Relaxed structures from a DFT study of interstitial Fe in Si (Fd-3m)

They can include metastable forms and reference structures, such as a clean host or a free molecule. Learned potentials proposed many of the starting structures, and made any amorphous part.

A periodic cell (FeSi216, net moment 2 μB), relaxed in HSE06:
217
Lattice="16.3327 0 0 0 0 16.3327 0 -16.3327 0" pbc="T T T"
Si 6.126 -15.653 0.68
Si 0.676 -15.649 0.684
Si 11.548 -15.631 0.702
Si 3.403 -12.93 0.681
Si 8.843 -12.926 0.675
Si 14.295 -12.934 0.684
Si 0.681 -10.207 0.681
Si 6.124 -10.207 0.68
Si 11.57 -10.209 0.68
Si 3.403 -7.487 0.68
Si 8.847 -7.487 0.681
Si 14.291 -7.485 0.68
Si 0.685 -4.768 0.675
Si 6.124 -4.764 0.681
Si 11.565 -4.759 0.684
Si 14.312 -2.063 0.701
Si 3.402 -2.041 0.68
Si 8.851 -2.045 0.684
Si 4.765 -14.291 2.041
Si 15.655 -14.288 2.045
Si 2.042 -11.568 2.041
Si 7.484 -11.568 2.042
Si 12.933 -11.569 2.04
Si 4.764 -8.847 2.042
Si 10.208 -8.848 2.041
Si 15.652 -8.846 2.041
Si 2.043 -6.126 2.042
Si 7.485 -6.126 2.041
Si 12.927 -6.125 2.04
Si 4.763 -3.402 2.041
Si 10.205 -3.406 2.045
Si 2.042 -0.678 2.04
Si 7.486 -0.683 2.04
Si 10.193 -14.276 2.056
Si 15.667 -3.417 2.056
Si 12.93 -0.681 2.053
Si 3.403 -15.652 3.402
Si 8.843 -15.658 3.407
Si 14.295 -15.649 3.398
Si 0.683 -12.928 3.405
Si 6.125 -12.93 3.402
Si 11.574 -12.926 3.407
Si 3.403 -10.208 3.403
Si 8.847 -10.208 3.402
Si 14.291 -10.207 3.402
Si 0.68 -7.486 3.402
Si 6.125 -7.486 3.402
Si 11.569 -7.487 3.402
Si 3.403 -4.764 3.402
Si 8.845 -4.766 3.405
Si 14.286 -4.768 3.406
Si 0.685 -2.036 3.406
Si 6.124 -2.042 3.402
Si 11.565 -2.045 3.398
Si 2.042 -14.291 4.764
Si 7.484 -14.291 4.765
Si 12.933 -14.293 4.764
Si 4.764 -11.569 4.764
Si 10.208 -11.568 4.765
Si 15.652 -11.568 4.764
Si 2.042 -8.847 4.764
Si 7.486 -8.847 4.764
Si 12.93 -8.847 4.763
Si 4.764 -6.125 4.764
Si 10.208 -6.126 4.764
Si 15.652 -6.126 4.765
Si 2.043 -3.403 4.765
Si 7.485 -3.403 4.764
Si 12.927 -3.401 4.763
Si 4.764 -0.681 4.764
Si 10.21 -0.683 4.764
Si 15.651 -0.678 4.763
Si 0.681 -15.652 6.125
Si 6.124 -15.653 6.125
Si 11.57 -15.653 6.123
Si 3.403 -12.93 6.125
Si 8.847 -12.93 6.125
Si 14.292 -12.93 6.125
Si 0.681 -10.208 6.125
Si 6.125 -10.208 6.125
Si 11.569 -10.207 6.125
Si 3.403 -7.486 6.125
Si 8.847 -7.486 6.125
Si 14.291 -7.487 6.125
Si 0.68 -4.764 6.125
Si 6.125 -4.764 6.125
Si 11.569 -4.764 6.125
Si 3.403 -2.041 6.125
Si 8.847 -2.042 6.125
Si 14.291 -2.041 6.123
Si 4.764 -14.291 7.486
Si 10.208 -14.292 7.485
Si 15.652 -14.292 7.487
Si 2.042 -11.569 7.486
Si 7.486 -11.569 7.486
Si 12.93 -11.569 7.486
Si 4.764 -8.847 7.486
Si 10.208 -8.847 7.486
Si 15.652 -8.847 7.486
Si 2.042 -6.125 7.486
Si 7.486 -6.125 7.486
Si 12.93 -6.125 7.486
Si 4.764 -3.403 7.486
Si 10.208 -3.402 7.487
Si 15.652 -3.402 7.485
Si 2.042 -0.681 7.486
Si 7.486 -0.681 7.486
Si 12.93 -0.681 7.486
Si 3.403 -15.653 8.846
Si 8.847 -15.652 8.846
Si 14.29 -15.653 8.848
Si 0.68 -12.93 8.847
Si 6.125 -12.93 8.847
Si 11.569 -12.93 8.846
Si 3.403 -10.208 8.847
Si 8.847 -10.208 8.847
Si 14.291 -10.207 8.846
Si 0.681 -7.486 8.847
Si 6.125 -7.486 8.847
Si 11.569 -7.487 8.846
Si 3.403 -4.764 8.847
Si 8.847 -4.764 8.847
Si 14.291 -4.764 8.846
Si 0.681 -2.042 8.846
Si 6.124 -2.041 8.846
Si 11.57 -2.041 8.848
Si 2.043 -14.291 10.207
Si 7.485 -14.291 10.207
Si 12.927 -14.293 10.208
Si 4.764 -11.569 10.208
Si 10.208 -11.568 10.207
Si 15.652 -11.568 10.206
Si 2.042 -8.847 10.208
Si 7.486 -8.847 10.208
Si 12.93 -8.847 10.208
Si 4.764 -6.125 10.208
Si 10.208 -6.126 10.206
Si 15.652 -6.125 10.207
Si 2.042 -3.403 10.207
Si 7.485 -3.403 10.206
Si 12.933 -3.401 10.208
Si 4.764 -0.681 10.208
Si 10.21 -0.678 10.208
Si 15.651 -0.684 10.208
Si 0.685 -15.658 11.565
Si 6.124 -15.652 11.569
Si 11.565 -15.649 11.573
Si 3.403 -12.93 11.569
Si 8.845 -12.928 11.567
Si 14.286 -12.926 11.565
Si 0.68 -10.208 11.569
Si 6.125 -10.208 11.569
Si 11.569 -10.207 11.569
Si 3.403 -7.486 11.569
Si 8.847 -7.486 11.569
Si 14.291 -7.487 11.569
Si 0.683 -4.766 11.567
Si 6.125 -4.764 11.569
Si 11.575 -4.768 11.565
Si 3.403 -2.042 11.569
Si 8.843 -2.036 11.565
Si 14.295 -2.045 11.573
Si 4.763 -14.292 12.93
Si 10.205 -14.288 12.927
Si 15.667 -14.277 12.915
Si 2.043 -11.568 12.93
Si 7.485 -11.568 12.93
Si 12.927 -11.569 12.931
Si 4.764 -8.847 12.93
Si 10.208 -8.846 12.93
Si 15.652 -8.848 12.93
Si 2.042 -6.126 12.93
Si 7.485 -6.126 12.93
Si 12.933 -6.125 12.931
Si 4.765 -3.402 12.93
Si 10.193 -3.417 12.915
Si 15.655 -3.406 12.927
Si 2.042 -0.684 12.931
Si 7.486 -0.678 12.932
Si 12.93 -0.681 12.918
Si 3.402 -15.653 14.292
Si 8.851 -15.649 14.287
Si 14.312 -15.631 14.27
Si 0.685 -12.926 14.296
Si 6.124 -12.93 14.291
Si 11.565 -12.934 14.287
Si 3.403 -10.207 14.291
Si 8.847 -10.207 14.291
Si 14.29 -10.209 14.292
Si 0.681 -7.487 14.291
Si 6.124 -7.487 14.291
Si 11.57 -7.485 14.292
Si 3.403 -4.764 14.291
Si 8.843 -4.768 14.296
Si 14.295 -4.76 14.287
Si 11.548 -2.063 14.27
Si 0.676 -2.045 14.287
Si 6.126 -2.041 14.292
Si 7.486 -14.293 15.649
Si 10.21 -11.569 15.649
Si 15.651 -6.125 15.649
Si 2.042 -3.401 15.649
Si 2.042 -14.293 15.655
Si 12.93 -14.28 15.652
Si 4.764 -11.569 15.652
Si 15.651 -11.569 15.655
Si 2.042 -8.847 15.652
Si 7.486 -8.847 15.652
Si 12.93 -8.847 15.652
Si 4.764 -6.125 15.652
Si 10.21 -6.125 15.655
Si 7.486 -3.401 15.655
Si 12.93 -3.414 15.652
Si 4.764 -0.681 15.652
Si 10.196 -0.681 15.652
Fe 12.93 -0.681 15.652
Si 15.664 -0.681 15.652

A periodic cell (FeSi216, charge +1, net moment 3 μB), relaxed in HSE06:
217
Lattice="16.3327 0 0 0 0 16.3327 0 -16.3327 0" pbc="T T T"
Si 6.123 -15.652 0.681
Si 0.69 -15.642 0.691
Si 3.405 -12.928 0.682
Si 8.825 -12.908 0.673
Si 14.297 -12.936 0.685
Si 0.68 -10.208 0.683
Si 6.117 -10.201 0.681
Si 11.569 -10.207 0.681
Si 3.4 -7.484 0.681
Si 8.845 -7.489 0.682
Si 14.292 -7.489 0.68
Si 0.684 -4.767 0.676
Si 6.125 -4.764 0.683
Si 11.559 -4.774 0.691
Si 14.335 -2.086 0.689
Si 3.406 -2.043 0.68
Si 8.852 -2.048 0.685
Si 11.487 -15.571 0.763
Si 4.764 -14.29 2.043
Si 15.659 -14.287 2.046
Si 2.043 -11.568 2.042
Si 7.473 -11.556 2.047
Si 12.93 -11.568 2.039
Si 4.759 -8.842 2.044
Si 10.207 -8.848 2.043
Si 15.653 -8.847 2.043
Si 2.041 -6.125 2.045
Si 7.484 -6.127 2.042
Si 12.93 -6.132 2.043
Si 4.764 -3.404 2.043
Si 10.204 -3.41 2.046
Si 2.048 -0.681 2.043
Si 7.484 -0.681 2.039
Si 12.913 -0.664 2.043
Si 10.141 -14.225 2.108
Si 15.676 -3.427 2.081
Si 3.405 -15.651 3.405
Si 8.825 -15.66 3.425
Si 14.297 -15.648 3.398
Si 0.686 -12.927 3.406
Si 6.121 -12.928 3.405
Si 11.576 -12.908 3.425
Si 3.402 -10.207 3.404
Si 8.844 -10.204 3.405
Si 14.293 -10.209 3.402
Si 0.68 -7.487 3.404
Si 6.123 -7.485 3.404
Si 11.567 -7.489 3.405
Si 3.403 -4.764 3.404
Si 8.843 -4.769 3.406
Si 14.282 -4.775 3.415
Si 0.691 -2.033 3.415
Si 6.126 -2.043 3.402
Si 11.564 -2.048 3.398
Si 2.043 -14.291 4.765
Si 7.473 -14.286 4.777
Si 12.93 -14.294 4.765
Si 4.761 -11.567 4.766
Si 10.203 -11.556 4.777
Si 15.653 -11.569 4.764
Si 2.041 -8.847 4.765
Si 7.484 -8.845 4.766
Si 12.93 -8.849 4.763
Si 4.763 -6.125 4.765
Si 10.208 -6.127 4.765
Si 15.655 -6.129 4.769
Si 2.046 -3.405 4.769
Si 7.485 -3.404 4.764
Si 12.929 -3.401 4.766
Si 4.766 -0.681 4.764
Si 10.211 -0.681 4.765
Si 15.65 -0.68 4.766
Si 6.117 -15.652 6.132
Si 11.569 -15.652 6.126
Si 0.68 -15.65 6.125
Si 3.402 -12.929 6.126
Si 8.844 -12.928 6.129
Si 14.293 -12.931 6.124
Si 0.681 -10.208 6.125
Si 6.124 -10.207 6.126
Si 11.569 -10.201 6.132
Si 3.403 -7.486 6.125
Si 8.846 -7.485 6.127
Si 14.29 -7.489 6.125
Si 0.681 -4.764 6.127
Si 6.124 -4.764 6.125
Si 11.566 -4.764 6.125
Si 3.406 -2.041 6.126
Si 8.847 -2.043 6.124
Si 14.291 -2.042 6.126
Si 4.759 -14.289 7.491
Si 10.207 -14.29 7.485
Si 15.653 -14.29 7.486
Si 2.041 -11.568 7.486
Si 7.484 -11.567 7.488
Si 12.93 -11.569 7.484
Si 4.763 -8.847 7.487
Si 10.206 -8.842 7.491
Si 15.653 -8.848 7.485
Si 2.042 -6.126 7.486
Si 7.485 -6.125 7.486
Si 12.929 -6.126 7.484
Si 4.764 -3.403 7.485
Si 10.206 -3.404 7.486
Si 15.652 -3.403 7.486
Si 2.043 -0.68 7.484
Si 7.486 -0.681 7.484
Si 12.93 -0.681 7.485
Si 3.4 -15.652 8.849
Si 8.845 -15.651 8.844
Si 14.292 -15.653 8.844
Si 0.68 -12.929 8.846
Si 6.123 -12.929 8.848
Si 11.567 -12.928 8.844
Si 3.403 -10.208 8.847
Si 8.846 -10.207 8.848
Si 14.29 -10.207 8.844
Si 0.682 -7.488 8.845
Si 6.124 -7.486 8.847
Si 11.569 -7.484 8.849
Si 3.404 -4.765 8.845
Si 8.845 -4.764 8.846
Si 14.292 -4.768 8.843
Si 0.684 -2.043 8.843
Si 6.124 -2.041 8.844
Si 11.569 -2.043 8.844
Si 2.041 -14.288 10.208
Si 7.484 -14.291 10.206
Si 12.93 -14.29 10.201
Si 4.763 -11.568 10.208
Si 10.208 -11.568 10.206
Si 15.655 -11.564 10.203
Si 2.042 -8.847 10.207
Si 7.485 -8.847 10.208
Si 12.929 -8.849 10.207
Si 4.764 -6.126 10.207
Si 10.205 -6.125 10.208
Si 15.653 -6.129 10.205
Si 2.045 -3.403 10.205
Si 7.48 -3.405 10.204
Si 12.93 -3.407 10.201
Si 4.766 -0.68 10.207
Si 10.207 -0.681 10.201
Si 15.656 -0.681 10.201
Si 0.684 -15.657 11.566
Si 6.125 -15.65 11.569
Si 11.559 -15.642 11.559
Si 3.403 -12.929 11.569
Si 8.843 -12.927 11.564
Si 14.282 -12.918 11.558
Si 0.681 -10.206 11.569
Si 6.124 -10.208 11.569
Si 11.566 -10.208 11.569
Si 3.405 -7.488 11.568
Si 8.845 -7.487 11.569
Si 14.292 -7.49 11.565
Si 0.689 -4.772 11.561
Si 6.123 -4.764 11.569
Si 11.574 -4.767 11.566
Si 14.308 -2.058 11.555
Si 3.406 -2.043 11.565
Si 8.835 -2.033 11.558
Si 4.764 -14.29 12.929
Si 10.204 -14.288 12.923
Si 15.676 -14.252 12.906
Si 2.046 -11.564 12.928
Si 7.485 -11.569 12.929
Si 12.929 -11.567 12.933
Si 4.764 -8.848 12.93
Si 10.206 -8.847 12.929
Si 15.652 -8.847 12.93
Si 2.045 -6.129 12.93
Si 7.48 -6.129 12.928
Si 12.93 -6.132 12.927
Si 4.764 -3.403 12.93
Si 10.169 -3.427 12.906
Si 15.662 -3.413 12.92
Si 2.049 -0.681 12.927
Si 7.483 -0.68 12.932
Si 12.936 -0.686 12.883
Si 14.336 -15.644 14.246
Si 11.56 -2.086 14.247
Si 3.406 -15.653 14.29
Si 8.852 -15.648 14.285
Si 0.692 -12.918 14.3
Si 6.126 -12.931 14.29
Si 11.564 -12.936 14.285
Si 3.406 -10.207 14.292
Si 8.847 -10.209 14.29
Si 14.291 -10.207 14.291
Si 0.684 -7.49 14.29
Si 6.124 -7.489 14.292
Si 11.569 -7.489 14.29
Si 3.406 -4.768 14.29
Si 8.835 -4.775 14.3
Si 14.307 -4.778 14.275
Si 0.695 -2.058 14.275
Si 6.123 -2.042 14.291
Si 12.935 -3.45 15.647
Si 15.699 -0.686 15.647
Si 2.048 -14.29 15.652
Si 7.484 -14.294 15.652
Si 12.913 -14.291 15.669
Si 4.766 -11.569 15.652
Si 10.211 -11.568 15.652
Si 15.65 -11.567 15.654
Si 2.043 -8.849 15.653
Si 7.486 -8.849 15.652
Si 12.93 -8.848 15.652
Si 4.766 -6.126 15.653
Si 10.207 -6.132 15.652
Si 15.656 -6.132 15.652
Si 2.049 -3.407 15.652
Si 7.483 -3.401 15.653
Si 4.764 -0.681 15.652
Si 10.206 -0.664 15.669
Fe 12.912 -0.661 15.67

A periodic cell (FeSi216, net moment 2 μB), relaxed in HSE06:
217
Lattice="16.3327 0 0 0 0 16.3327 0 -16.3327 0" pbc="T T T"
Si 6.126 -15.653 0.68
Si 0.676 -15.649 0.684
Si 11.548 -15.631 0.701
Si 3.403 -12.93 0.681
Si 8.843 -12.926 0.675
Si 14.295 -12.935 0.684
Si 0.68 -10.207 0.681
Si 6.124 -10.207 0.68
Si 11.57 -10.209 0.68
Si 3.403 -7.487 0.68
Si 8.847 -7.487 0.681
Si 14.29 -7.485 0.68
Si 0.684 -4.768 0.675
Si 6.124 -4.764 0.681
Si 11.565 -4.76 0.684
Si 14.312 -2.063 0.701
Si 3.401 -2.041 0.68
Si 8.851 -2.045 0.684
Si 4.765 -14.292 2.041
Si 15.655 -14.288 2.045
Si 2.042 -11.568 2.041
Si 7.484 -11.568 2.042
Si 12.933 -11.569 2.04
Si 4.764 -8.847 2.042
Si 10.208 -8.848 2.041
Si 15.652 -8.846 2.041
Si 2.043 -6.126 2.042
Si 7.485 -6.126 2.041
Si 12.927 -6.125 2.04
Si 4.762 -3.402 2.041
Si 10.205 -3.406 2.045
Si 2.041 -0.678 2.04
Si 7.486 -0.684 2.04
Si 10.193 -14.277 2.056
Si 15.667 -3.418 2.056
Si 12.93 -0.681 2.053
Si 3.403 -15.652 3.402
Si 8.843 -15.658 3.407
Si 14.295 -15.649 3.398
Si 0.683 -12.928 3.405
Si 6.125 -12.93 3.402
Si 11.574 -12.926 3.406
Si 3.403 -10.208 3.403
Si 8.847 -10.208 3.402
Si 14.291 -10.207 3.402
Si 0.68 -7.486 3.402
Si 6.124 -7.486 3.402
Si 11.569 -7.487 3.402
Si 3.403 -4.764 3.402
Si 8.845 -4.766 3.405
Si 14.285 -4.768 3.406
Si 0.684 -2.036 3.406
Si 6.124 -2.042 3.402
Si 11.565 -2.045 3.398
Si 2.042 -14.291 4.764
Si 7.484 -14.291 4.765
Si 12.933 -14.293 4.763
Si 4.764 -11.569 4.764
Si 10.208 -11.568 4.765
Si 15.652 -11.568 4.764
Si 2.041 -8.847 4.763
Si 7.486 -8.847 4.764
Si 12.93 -8.847 4.763
Si 4.764 -6.125 4.763
Si 10.208 -6.126 4.764
Si 15.652 -6.126 4.765
Si 2.043 -3.403 4.765
Si 7.485 -3.403 4.764
Si 12.927 -3.401 4.763
Si 4.764 -0.681 4.764
Si 10.209 -0.684 4.763
Si 15.651 -0.678 4.763
Si 0.68 -15.652 6.125
Si 6.124 -15.653 6.125
Si 11.57 -15.653 6.123
Si 3.403 -12.93 6.125
Si 8.847 -12.93 6.125
Si 14.291 -12.93 6.125
Si 0.68 -10.208 6.125
Si 6.125 -10.208 6.125
Si 11.569 -10.207 6.125
Si 3.402 -7.486 6.124
Si 8.847 -7.486 6.125
Si 14.291 -7.487 6.125
Si 0.68 -4.764 6.125
Si 6.124 -4.764 6.125
Si 11.569 -4.764 6.125
Si 3.403 -2.041 6.125
Si 8.847 -2.042 6.125
Si 14.29 -2.041 6.123
Si 4.764 -14.291 7.486
Si 10.208 -14.292 7.484
Si 15.652 -14.292 7.487
Si 2.042 -11.569 7.486
Si 7.486 -11.569 7.486
Si 12.93 -11.569 7.486
Si 4.764 -8.847 7.486
Si 10.208 -8.847 7.486
Si 15.652 -8.847 7.486
Si 2.041 -6.125 7.486
Si 7.486 -6.125 7.486
Si 12.93 -6.125 7.486
Si 4.764 -3.403 7.486
Si 10.208 -3.403 7.487
Si 15.652 -3.402 7.484
Si 2.041 -0.681 7.486
Si 7.486 -0.681 7.486
Si 12.93 -0.681 7.486
Si 3.403 -15.653 8.846
Si 8.847 -15.652 8.846
Si 14.29 -15.653 8.848
Si 0.68 -12.93 8.847
Si 6.124 -12.93 8.846
Si 11.569 -12.93 8.846
Si 3.403 -10.208 8.847
Si 8.847 -10.208 8.846
Si 14.291 -10.207 8.846
Si 0.681 -7.486 8.846
Si 6.125 -7.486 8.847
Si 11.569 -7.487 8.846
Si 3.403 -4.764 8.846
Si 8.847 -4.764 8.847
Si 14.291 -4.764 8.846
Si 0.68 -2.042 8.846
Si 6.124 -2.041 8.846
Si 11.57 -2.041 8.848
Si 2.043 -14.291 10.206
Si 7.485 -14.291 10.207
Si 12.927 -14.293 10.208
Si 4.764 -11.569 10.208
Si 10.208 -11.568 10.207
Si 15.652 -11.568 10.206
Si 2.042 -8.847 10.208
Si 7.486 -8.847 10.208
Si 12.93 -8.847 10.208
Si 4.764 -6.125 10.208
Si 10.208 -6.126 10.206
Si 15.652 -6.126 10.207
Si 2.042 -3.403 10.207
Si 7.484 -3.403 10.206
Si 12.933 -3.401 10.208
Si 4.764 -0.681 10.208
Si 10.209 -0.678 10.208
Si 15.651 -0.684 10.208
Si 0.684 -15.658 11.565
Si 6.124 -15.652 11.569
Si 11.565 -15.649 11.573
Si 3.403 -12.93 11.569
Si 8.845 -12.928 11.567
Si 14.286 -12.926 11.565
Si 0.68 -10.208 11.569
Si 6.124 -10.208 11.569
Si 11.569 -10.207 11.569
Si 3.403 -7.486 11.569
Si 8.847 -7.486 11.569
Si 14.291 -7.487 11.569
Si 0.683 -4.766 11.567
Si 6.125 -4.764 11.569
Si 11.574 -4.768 11.565
Si 3.403 -2.042 11.569
Si 8.843 -2.036 11.565
Si 14.295 -2.045 11.573
Si 4.762 -14.292 12.93
Si 10.205 -14.288 12.927
Si 15.667 -14.277 12.915
Si 2.043 -11.568 12.93
Si 7.485 -11.568 12.93
Si 12.927 -11.569 12.931
Si 4.764 -8.847 12.93
Si 10.208 -8.846 12.93
Si 15.652 -8.848 12.93
Si 2.042 -6.126 12.93
Si 7.484 -6.126 12.93
Si 12.933 -6.125 12.931
Si 4.765 -3.402 12.93
Si 10.193 -3.418 12.915
Si 15.655 -3.406 12.927
Si 2.042 -0.684 12.931
Si 7.486 -0.678 12.931
Si 12.93 -0.681 12.918
Si 3.401 -15.653 14.292
Si 8.851 -15.649 14.287
Si 14.312 -15.631 14.27
Si 0.685 -12.926 14.296
Si 6.124 -12.93 14.291
Si 11.565 -12.934 14.287
Si 3.403 -10.207 14.291
Si 8.847 -10.207 14.291
Si 14.29 -10.209 14.292
Si 0.68 -7.487 14.291
Si 6.124 -7.487 14.291
Si 11.57 -7.485 14.292
Si 3.403 -4.764 14.291
Si 8.843 -4.768 14.296
Si 14.295 -4.76 14.287
Si 11.548 -2.063 14.27
Si 0.676 -2.045 14.287
Si 6.126 -2.041 14.292
Si 7.486 -14.293 15.649
Si 10.209 -11.569 15.649
Si 15.651 -6.125 15.649
Si 2.041 -3.401 15.649
Si 2.042 -14.293 15.655
Si 12.93 -14.28 15.652
Si 4.764 -11.569 15.652
Si 15.651 -11.569 15.655
Si 2.042 -8.847 15.652
Si 7.486 -8.847 15.652
Si 12.93 -8.847 15.652
Si 4.764 -6.125 15.652
Si 10.209 -6.125 15.655
Si 7.486 -3.401 15.655
Si 12.93 -3.414 15.652
Si 4.764 -0.681 15.652
Si 10.196 -0.681 15.652
Fe 12.93 -0.681 15.652
Si 15.664 -0.681 15.652
